Relaxed point defects in GdWSi (P4/nmm)

Each is one defect in a periodic cell, named by the atoms that it adds and removes. Nearby atoms may have rearranged, and its site needn't be the most stable one. Unless it was free, the lattice is the bulk crystal's, which may come from another functional.

One Gd vacancy (Gd15Si16W16, net moment 115.9 μB), relaxed in r2SCAN:
47
Lattice="0 -7.8106 7.7766 -7.8106 0 7.7766 -15.6213 -15.6213 15.5533" pbc="T T T"
Si -0.945 -0.945 1.744
Gd -4.92 -4.92 4.999
Gd -0.971 -4.887 5.026
Gd -4.887 -0.971 5.026
W -4.855 -6.834 7.804
W -6.834 -4.855 7.804
Si -8.791 -8.791 9.524
Si -4.878 -8.791 9.524
Si -8.791 -4.878 9.524
Si -4.878 -4.878 9.524
Gd -6.834 -6.834 10.539
Gd -12.698 -12.698 12.803
Gd -8.749 -12.73 12.776
Gd -8.781 -8.781 12.803
Gd -12.73 -8.749 12.776
Si -10.74 -10.74 13.781
Si -6.834 -10.742 13.82
Si -10.742 -6.834 13.82
W -10.739 -12.674 15.545
W -12.674 -10.739 15.545
W -8.806 -10.74 15.545
W -10.74 -8.806 15.545
W -12.696 -14.645 15.559
W -8.814 -14.645 15.58
W -14.645 -12.696 15.559
W -14.645 -8.814 15.58
Si -12.723 -16.566 17.298
Si -16.566 -12.723 17.298
Si -12.723 -12.723 17.298
Gd -10.743 -14.645 18.316
Gd -14.645 -10.743 18.316
Gd -10.74 -10.74 18.304
Gd -16.56 -16.56 20.552
Si -18.55 -18.55 21.558
Si -14.645 -18.548 21.597
Si -18.548 -14.645 21.597
Si -14.645 -14.645 21.686
W -16.594 -22.456 23.336
W -18.55 -20.484 23.321
W -20.484 -18.55 23.321
W -16.616 -18.55 23.321
W -22.456 -16.594 23.336
W -18.55 -16.616 23.321
Gd -18.547 -22.456 26.092
Gd -18.55 -18.55 26.081
Gd -22.456 -18.547 26.092
Si -22.456 -22.456 29.386

One W vacancy (Gd16Si16W15, net moment 123.8 μB), relaxed in r2SCAN:
47
Lattice="0 -7.8106 7.7766 -7.8106 0 7.7766 -15.6213 -15.6213 15.5533" pbc="T T T"
Si -0.962 -0.98 1.698
Gd -4.882 -4.865 5.011
Gd -0.988 -4.881 5.02
Gd -4.882 -0.965 5.059
W -4.882 -6.834 7.777
W -0.972 -6.834 7.76
W -6.815 -4.901 7.777
W -2.948 -4.901 7.777
Si -8.801 -8.791 9.474
Si -4.882 -8.775 9.529
Si -8.801 -4.878 9.474
Si -4.882 -4.894 9.529
Gd -6.851 -6.834 10.542
Gd -12.692 -12.704 12.836
Gd -8.775 -12.691 12.797
Gd -12.692 -8.803 12.788
Gd -8.798 -8.788 12.797
Si -10.752 -6.834 13.801
Si -10.736 -10.754 13.855
Si -6.838 -10.726 13.855
W -8.791 -14.645 15.537
W -14.586 -12.751 15.553
W -10.798 -12.751 15.553
W -12.692 -10.744 15.57
W -8.787 -10.74 15.553
W -14.626 -8.768 15.553
W -10.759 -8.768 15.553
Si -12.692 -16.629 17.286
Si -16.584 -12.689 17.251
Si -12.692 -12.661 17.286
Gd -14.634 -14.645 18.271
Gd -10.751 -14.645 18.271
Gd -14.646 -10.728 18.31
Gd -10.739 -10.728 18.31
Gd -16.586 -16.599 20.573
Si -14.648 -18.564 21.632
Si -18.547 -18.536 21.632
Si -18.519 -14.645 21.597
Si -14.633 -14.645 21.578
W -16.598 -18.55 23.33
W -20.503 -18.546 23.346
W -22.397 -16.539 23.33
W -18.609 -16.539 23.33
Gd -18.534 -22.456 26.095
Gd -22.457 -18.562 26.086
Gd -18.549 -18.562 26.086
Si -22.487 -22.456 29.374

One Si vacancy (Gd16Si15W16, net moment 124.1 μB), relaxed in r2SCAN:
47
Lattice="0 -7.8106 7.7766 -7.8106 0 7.7766 -15.6213 -15.6213 15.5533" pbc="T T T"
Si -0.979 -0.979 1.724
Gd -4.922 -4.922 5.04
Gd -0.982 -4.876 5.015
Gd -4.876 -0.982 5.015
W -4.951 -6.834 7.765
W -0.978 -6.834 7.763
W -6.834 -4.951 7.765
W -2.936 -4.893 7.774
W -4.893 -2.936 7.774
W -6.834 -0.978 7.763
Si -8.792 -8.792 9.511
Si -4.877 -8.792 9.511
Si -8.792 -4.877 9.511
Si -4.877 -4.877 9.511
Gd -6.834 -6.834 10.536
Gd -12.686 -12.686 12.792
Gd -8.746 -12.733 12.817
Gd -8.793 -8.793 12.792
Gd -12.733 -8.746 12.817
Si -6.834 -10.76 13.818
Si -10.74 -10.74 13.812
Si -10.76 -6.834 13.818
W -12.691 -14.645 15.54
W -8.718 -14.645 15.542
W -14.645 -12.691 15.54
W -14.645 -8.718 15.542
W -10.732 -12.704 15.551
W -12.704 -10.732 15.551
W -8.775 -10.747 15.551
W -10.747 -8.775 15.551
Si -12.69 -16.6 17.277
Si -16.6 -12.69 17.277
Si -12.69 -12.69 17.277
Gd -14.645 -14.645 18.228
Gd -10.739 -14.645 18.304
Gd -14.645 -10.739 18.304
Gd -10.74 -10.74 18.313
Gd -16.557 -16.557 20.593
Si -18.55 -18.55 21.588
Si -14.645 -18.53 21.595
Si -18.53 -14.645 21.595
W -16.586 -18.543 23.327
W -18.543 -16.586 23.327
Gd -18.551 -22.456 26.081
Gd -22.456 -18.551 26.081
Gd -18.55 -18.55 26.089
Si -22.456 -22.456 29.355
